Relaxed structures from a DFT study of interstitial H near the interface of amorphous HfO2 on amorphous In3GaZn2O8

They can include metastable forms and reference structures, such as a clean host or a free molecule. Learned potentials proposed many of the starting structures, and made any amorphous part.

A periodic cell (Ga10HHf40In30O160Zn20, charge -1), relaxed in HSE06:
261
Lattice="11 0 0 0 11 0 0 0 26.6804" pbc="T T T"
O 4.302 5.799 0.287
In 1.706 9.261 0.253
O 5.044 0.079 0.513
Ga 0.79 4.093 0.727
O 3.464 8.304 0.691
O 10.462 5.412 0.868
In 9.636 1.832 0.958
Zn 5.135 1.953 1.131
O 0.375 7.815 1.095
O 7.004 5.318 1.321
Zn 6.863 7.348 1.364
O 8.819 7.393 1.506
O 7.406 9.756 1.468
In 9.595 9.402 1.796
In 1.924 0.952 1.903
O 0.615 2.586 1.869
O 1.893 5.082 1.933
In 4.896 9.538 1.918
O 0.709 10.229 1.887
In 3.634 6.538 2.082
In 8.838 5.3 2.328
Zn 7.245 0.443 2.448
O 3.571 2.158 2.418
Ga 0.691 6.478 2.364
O 9.264 0.409 2.481
O 6.462 2.3 2.567
O 9.211 3.218 2.731
Zn 6.094 4.229 2.667
O 5.361 7.633 2.718
O 3.136 10.417 2.89
Zn 3.006 3.826 3.22
O 2.078 7.368 3.238
O 4.521 5.065 3.41
O 10.412 6.017 3.58
O 5.762 10.679 3.58
In 1.556 9.278 3.679
Zn 4.224 0.857 3.825
O 10.289 9.148 3.901
Zn 7.797 2.579 4.036
In 10.994 3.364 3.98
O 7.429 5.122 3.966
O 0.68 1.304 4.298
In 9.953 0.169 4.535
In 5.757 6.535 4.607
O 1.841 3.988 4.731
O 7.32 8.047 4.731
In 9.348 7.507 4.796
O 8.004 0.692 4.92
In 6.649 9.869 5.306
O 3.484 1.291 5.5
O 9.786 3.628 5.632
H 9.111 5.998 5.64
O 3.824 6.881 5.651
O 1.865 9.278 5.73
O 7.098 3.104 5.811
Ga 8.077 4.738 5.855
In 1.547 1.151 6.245
In 2.602 5.24 6.192
O 4.759 9.662 6.327
O 6.37 5.599 6.359
O 10.693 0.041 6.534
Ga 3.358 8.436 6.5
O 9.901 8.063 6.731
Ga 4.266 0.362 6.9
Zn 5.527 3.578 6.902
In 7.634 1.397 6.96
Zn 0.399 9.197 7.033
O 7.448 10.325 7.174
O 5.565 1.529 7.401
O 1.005 5.489 7.445
O 3.851 4.263 7.476
In 10.565 3.933 7.654
O 8.745 5.168 7.704
O 2.746 0.258 7.905
O 0.884 2.251 7.923
Ga 9.181 6.95 7.961
O 9.112 2.262 8.079
Zn 6.403 6.027 8.197
O 2.805 8.091 8.232
In 10.33 0.559 8.574
O 6.308 4.056 8.834
O 7.57 7.53 8.768
O 0.522 9.778 8.921
Zn 1.482 6.684 8.953
In 7.068 9.631 9.069
O 10.457 6.984 9.315
Zn 5.438 1.313 9.404
Zn 2.153 1.905 9.357
In 4.304 4.455 9.537
In 2.655 9.77 9.53
O 5.048 10.368 9.565
O 7.307 1.248 9.695
In 8.062 3.385 9.698
O 9.059 10.028 9.729
O 10.104 4.195 9.83
O 5.269 6.414 9.831
O 3.996 2.441 9.883
O 2.658 5.629 10.237
Ga 10.524 8.779 10.258
O 10.446 1.174 10.527
O 2.347 0.431 10.748
O 1.374 8.015 10.726
Ga 9.83 5.878 10.782
In 7.02 7.043 10.97
In 3.765 7.17 11.119
In 8.523 0.581 11.226
O 1.671 2.936 11.207
O 8.032 5.258 11.151
O 6.686 9.067 11.163
O 9.188 7.646 11.325
O 3.612 9.139 11.535
Ga 5.197 10.118 11.521
In 10.625 3.003 11.579
O 8.521 2.697 11.742
Zn 0.775 0.363 11.835
In 3.579 1.907 11.918
O 4.058 4.06 12.104
In 2.043 4.765 12.106
O 10.818 9.67 12.08
O 5.447 0.875 12.211
O 10.898 5.23 12.185
O 5.415 6.749 12.534
In 1.323 8.306 12.788
Zn 8.057 4.192 12.883
O 8.083 10.711 13.018
In 9.124 8.797 13.063
O 10.848 1.502 13.153
O 2.61 6.581 13.168
Ga 4.988 5.098 13.257
O 2.644 1.006 13.567
O 5.228 9.86 13.672
O 6.406 4.099 13.79
O 10.702 7.488 13.865
O 1.251 3.927 13.959
Zn 5.881 8.047 13.966
O 7.741 7.753 14.095
Hf 6.377 0.424 14.196
Zn 3.396 10.363 14.32
O 9.206 4.588 14.403
Hf 10.982 5.575 14.362
O 2.251 8.769 14.638
Zn 9.802 0.73 14.685
Hf 1.208 2.026 14.674
O 4.33 5.306 14.994
O 5.222 1.935 15.085
Hf 3.144 6.998 15.331
O 8.087 0.469 15.378
O 0.504 10.948 15.383
Zn 8.301 6.729 15.564
O 10.46 2.44 15.655
O 4.9 7.984 15.662
Hf 5.831 3.909 15.761
O 1.496 5.917 15.811
O 2.475 2.381 16.224
O 10.014 5.958 16.238
O 5.881 10.785 16.18
O 3.136 10.724 16.278
O 7.492 2.822 16.375
Hf 9.27 3.866 16.42
O 6.95 5.471 16.37
Hf 1.388 9.746 16.67
Hf 4.35 1.226 16.836
O 7.646 7.956 17.052
O 2.486 7.842 17.247
Hf 5.816 8.95 17.189
Hf 7.786 0.933 17.303
O 4.669 3.407 17.326
O 10.8 8.307 17.369
O 0.147 4.13 17.582
Hf 0.65 6.433 17.627
O 9.47 10.709 17.655
Hf 2.026 3.335 17.896
O 9.254 2.105 18.221
O 8.642 4.679 18.191
O 5.949 1.291 18.316
Hf 7.09 6.041 18.334
Hf 9.046 8.832 18.331
O 5.317 7.417 18.425
O 4.502 9.918 18.512
O 7.224 10.042 18.513
O 1.293 10.696 18.459
O 3.369 1.909 18.667
O 2.186 5.204 18.694
O 0.907 2.159 19.109
Hf 10.491 0.594 19.21
O 5.978 4.834 19.302
Hf 5.244 3.02 19.438
Hf 10.055 3.707 19.417
Hf 3.632 8.177 19.396
O 10.694 5.909 19.484
O 8.353 7.215 19.483
O 1.52 7.756 19.745
O 10.023 9.52 19.979
Hf 5.894 10.722 20.018
Hf 2.497 0.712 20.082
O 6.832 2.481 20.496
Hf 1.534 5.812 20.618
O 3.634 6.577 20.636
O 4.517 1.064 20.712
O 9.835 1.972 20.676
O 8.71 4.533 20.697
O 2.719 9.753 20.734
O 5.065 9.057 20.897
O 0.635 0.218 20.986
O 0.482 4.026 21.015
O 4.296 3.719 21.133
Hf 9.304 6.369 21.126
Hf 0.708 9.109 21.181
O 7.318 10.661 21.369
O 2.295 1.958 21.703
O 0.109 7.015 21.858
Hf 7.49 3.531 21.986
Hf 0.308 2.177 22.069
O 8.05 7.636 22.082
Hf 4.388 5.526 22.224
O 6.403 5.245 22.367
O 2.251 5.672 22.514
Hf 4.15 2.182 22.642
Hf 3.9 9.183 22.598
Hf 8.208 9.55 22.655
O 1.962 8.603 22.811
O 10.226 9.423 22.78
O 8.85 5.376 23.039
O 4.209 0.079 23.108
O 6.192 2.392 23.225
O 8.909 2.639 23.238
O 4.785 7.409 23.247
O 4.026 4.08 23.618
O 0.583 0.712 23.7
O 0.424 3.283 23.797
Hf 7.259 6.621 23.785
Hf 1.338 6.904 23.804
O 7.269 8.68 24.247
O 8.624 10.945 24.212
O 3.192 1.858 24.54
Hf 9.714 4.248 24.529
Hf 7.544 1.726 24.638
Hf 10.507 10.276 24.677
O 3.762 9.25 24.831
O 6.143 0.228 24.918
O 10.931 5.939 24.88
O 5.75 5.846 24.978
O 2.803 6.354 25.009
Hf 1.158 1.927 25.244
O 0.583 8.535 25.221
Hf 4.134 0.168 25.265
O 8.009 3.554 25.407
O 8.423 6.294 25.424
Hf 3.821 4.36 25.587
Hf 4.483 7.427 25.575
Hf 7.294 9.954 26.088
O 10.853 0.589 26.177
O 10.564 3.135 26.178
O 2.129 3.55 26.248
O 9.288 9.196 26.197
O 5.23 3.17 26.329
Zn 6.69 4.646 26.267
Hf 10.005 7.143 26.338
O 2.373 0.316 26.479
O 7.976 1.015 26.576
O 6.03 8.358 26.552

A periodic cell (Ga10HHf40In30O160Zn20, net moment 1 μB), relaxed in HSE06:
261
Lattice="11 0 0 0 11 0 0 0 26.6804" pbc="T T T"
In 1.733 9.242 0.243
O 4.34 5.776 0.307
O 5.051 0.039 0.507
Ga 0.838 4.079 0.747
O 3.491 8.286 0.7
In 9.654 1.824 0.934
O 10.516 5.395 0.907
Zn 5.064 1.904 1.084
O 0.434 7.772 1.098
O 7.037 5.311 1.392
Zn 6.911 7.394 1.394
O 7.436 9.67 1.436
O 8.869 7.363 1.533
In 9.62 9.413 1.761
In 1.914 0.949 1.908
O 0.599 2.583 1.886
In 4.866 9.526 1.939
O 0.709 10.219 1.858
O 1.942 5.069 1.968
In 3.67 6.531 2.093
Zn 7.218 0.421 2.24
In 8.906 5.279 2.318
O 3.567 2.168 2.415
Ga 0.738 6.467 2.409
O 9.235 0.423 2.462
O 6.451 2.298 2.474
Zn 5.961 4.154 2.451
O 5.394 7.632 2.737
O 9.185 3.224 2.786
O 3.128 10.422 2.897
Zn 3.028 3.826 3.269
O 2.13 7.362 3.272
O 4.612 5.047 3.446
O 5.788 10.715 3.525
O 10.479 6.004 3.668
In 1.542 9.268 3.664
Zn 4.23 0.86 3.818
O 10.272 9.114 3.842
Zn 7.761 2.407 3.929
In 0 3.336 4.006
O 7.855 5.629 4.165
O 0.676 1.282 4.291
In 9.952 0.117 4.508
In 9.226 7.449 4.646
In 5.775 6.577 4.651
O 1.844 3.991 4.757
O 8.017 0.681 4.936
O 7.271 8.094 4.896
In 6.637 9.949 5.306
O 3.505 1.335 5.491
O 7.059 3.1 5.651
O 9.803 3.675 5.69
Ga 8.098 4.649 5.737
O 3.865 6.902 5.696
O 1.889 9.344 5.719
In 1.559 1.08 6.223
In 2.587 5.272 6.2
O 4.763 9.714 6.337
O 6.441 5.535 6.377
O 10.659 0.054 6.528
O 9.892 8.115 6.526
Ga 3.369 8.479 6.502
H 10.04 5.787 6.734
Ga 4.287 0.421 6.894
In 7.632 1.431 6.918
Zn 5.531 3.612 6.879
Zn 0.402 9.219 6.979
O 9.127 5.669 7.076
O 7.437 10.371 7.211
O 5.582 1.597 7.421
O 0.929 5.495 7.416
O 3.866 4.327 7.483
In 10.633 3.814 7.718
O 2.769 0.281 7.899
O 0.887 2.177 7.93
Ga 9.087 7.373 7.956
O 9.053 2.307 8.093
Zn 6.244 6.127 8.158
O 2.788 8.101 8.223
In 10.285 0.531 8.567
O 7.458 7.596 8.725
O 6.36 4.123 8.797
Zn 1.44 6.714 8.937
O 0.518 9.771 8.887
In 6.995 9.738 9.113
O 10.368 7.064 9.246
Zn 5.409 1.32 9.422
Zn 2.154 1.896 9.367
In 4.3 4.47 9.542
In 2.661 9.795 9.509
O 4.968 10.396 9.599
O 9.969 4.263 9.724
O 9.05 10.009 9.712
O 7.277 1.184 9.753
In 7.977 3.317 9.778
O 5.234 6.437 9.831
O 3.992 2.467 9.895
O 2.626 5.634 10.205
Ga 10.534 8.799 10.272
O 10.411 1.202 10.507
O 2.33 0.442 10.749
Ga 9.759 5.916 10.743
O 1.305 7.973 10.721
In 6.967 7.063 11.008
In 3.712 7.171 11.126
O 1.621 2.957 11.162
O 7.976 5.271 11.158
O 6.628 9.088 11.161
In 8.545 0.555 11.27
O 9.139 7.658 11.308
O 3.539 9.139 11.545
In 10.589 3.03 11.583
Ga 5.135 10.123 11.57
Zn 0.762 0.388 11.838
O 8.496 2.699 11.767
In 3.557 1.926 11.933
O 4.018 4.073 12.099
In 2.001 4.779 12.077
O 10.836 5.216 12.124
O 10.797 9.686 12.071
O 5.413 0.888 12.233
O 5.366 6.755 12.535
In 1.314 8.323 12.783
Zn 8.022 4.225 12.897
O 8.07 10.684 13.041
O 10.808 1.507 13.142
In 9.11 8.778 13.074
O 2.572 6.578 13.15
Ga 4.945 5.102 13.268
O 2.602 1.007 13.556
O 5.192 9.856 13.661
O 6.367 4.102 13.789
O 10.684 7.485 13.839
O 1.203 3.925 13.921
Zn 5.855 8.046 13.978
O 7.711 7.712 14.066
Hf 6.35 0.423 14.214
Zn 3.362 10.372 14.328
O 9.187 4.587 14.399
Hf 10.957 5.575 14.352
O 2.228 8.768 14.638
Zn 9.777 0.722 14.69
Hf 1.174 2.029 14.678
O 4.302 5.307 15.005
O 5.204 1.933 15.09
Hf 3.119 7.002 15.341
O 8.062 0.472 15.388
O 0.484 10.95 15.377
Zn 8.277 6.725 15.564
O 10.432 2.437 15.652
O 4.882 7.981 15.667
Hf 5.811 3.908 15.768
O 1.471 5.91 15.795
O 2.453 2.384 16.213
O 9.999 5.956 16.227
O 5.846 10.767 16.166
O 3.109 10.724 16.28
O 7.474 2.824 16.382
Hf 9.251 3.87 16.423
O 6.939 5.463 16.375
Hf 1.362 9.743 16.672
Hf 4.333 1.216 16.839
O 7.641 7.954 17.047
O 2.466 7.831 17.236
Hf 5.808 8.943 17.191
Hf 7.784 0.938 17.316
O 4.646 3.403 17.331
O 10.788 8.299 17.368
O 0.14 4.126 17.576
Hf 0.64 6.422 17.623
O 9.468 10.705 17.66
Hf 2.023 3.329 17.895
O 9.245 2.101 18.229
O 8.64 4.678 18.197
O 5.939 1.282 18.308
Hf 7.083 6.035 18.34
Hf 9.039 8.826 18.334
O 5.312 7.405 18.423
O 4.495 9.909 18.513
O 7.218 10.04 18.507
O 1.285 10.687 18.462
O 3.36 1.895 18.664
O 2.182 5.2 18.687
O 0.898 2.154 19.107
Hf 10.487 0.586 19.218
O 5.98 4.819 19.309
Hf 5.241 3.007 19.437
Hf 10.059 3.699 19.418
Hf 3.633 8.166 19.401
O 10.694 5.899 19.485
O 8.351 7.206 19.483
O 1.523 7.746 19.743
O 10.02 9.508 19.985
Hf 5.894 10.711 20.019
Hf 2.497 0.696 20.082
O 6.829 2.454 20.495
Hf 1.54 5.802 20.618
O 3.638 6.567 20.64
O 4.517 1.051 20.711
O 9.835 1.965 20.686
O 8.716 4.519 20.706
O 2.721 9.739 20.736
O 5.068 9.04 20.894
O 0.638 0.208 20.987
O 0.49 4.016 21.014
O 4.302 3.702 21.135
Hf 9.312 6.356 21.124
Hf 0.713 9.095 21.179
O 7.322 10.643 21.367
O 2.303 1.946 21.702
O 0.118 6.997 21.861
Hf 7.498 3.5 21.982
Hf 0.32 2.167 22.066
O 8.056 7.618 22.082
Hf 4.402 5.507 22.219
O 6.42 5.22 22.374
O 2.266 5.65 22.515
Hf 4.159 2.165 22.64
Hf 3.906 9.157 22.595
Hf 8.224 9.532 22.645
O 1.97 8.578 22.809
O 10.239 9.412 22.777
O 4.21 0.054 23.105
O 8.871 5.367 23.051
O 6.202 2.37 23.237
O 8.906 2.626 23.257
O 4.798 7.386 23.254
O 4.043 4.063 23.617
O 0.606 0.695 23.698
O 0.433 3.268 23.798
Hf 7.284 6.591 23.788
Hf 1.36 6.877 23.806
O 7.3 8.651 24.241
O 8.631 10.919 24.224
O 3.217 1.846 24.543
Hf 9.725 4.23 24.539
Hf 7.546 1.708 24.652
Hf 10.528 10.26 24.669
O 3.764 9.219 24.832
O 6.15 0.199 24.916
O 10.953 5.92 24.893
O 5.772 5.819 24.982
O 2.822 6.318 25.021
Hf 1.176 1.917 25.241
O 0.604 8.517 25.221
Hf 4.139 0.138 25.251
O 8.039 3.517 25.454
O 8.445 6.248 25.454
Hf 3.849 4.345 25.585
Hf 4.502 7.402 25.575
Hf 7.313 9.899 26.046
O 10.855 0.586 26.165
O 10.598 3.136 26.186
O 9.317 9.159 26.187
O 2.165 3.525 26.266
Zn 6.753 4.678 26.284
Hf 10.048 7.122 26.348
O 5.27 3.185 26.357
O 2.386 0.306 26.475
O 6.062 8.309 26.523
O 7.965 0.971 26.604
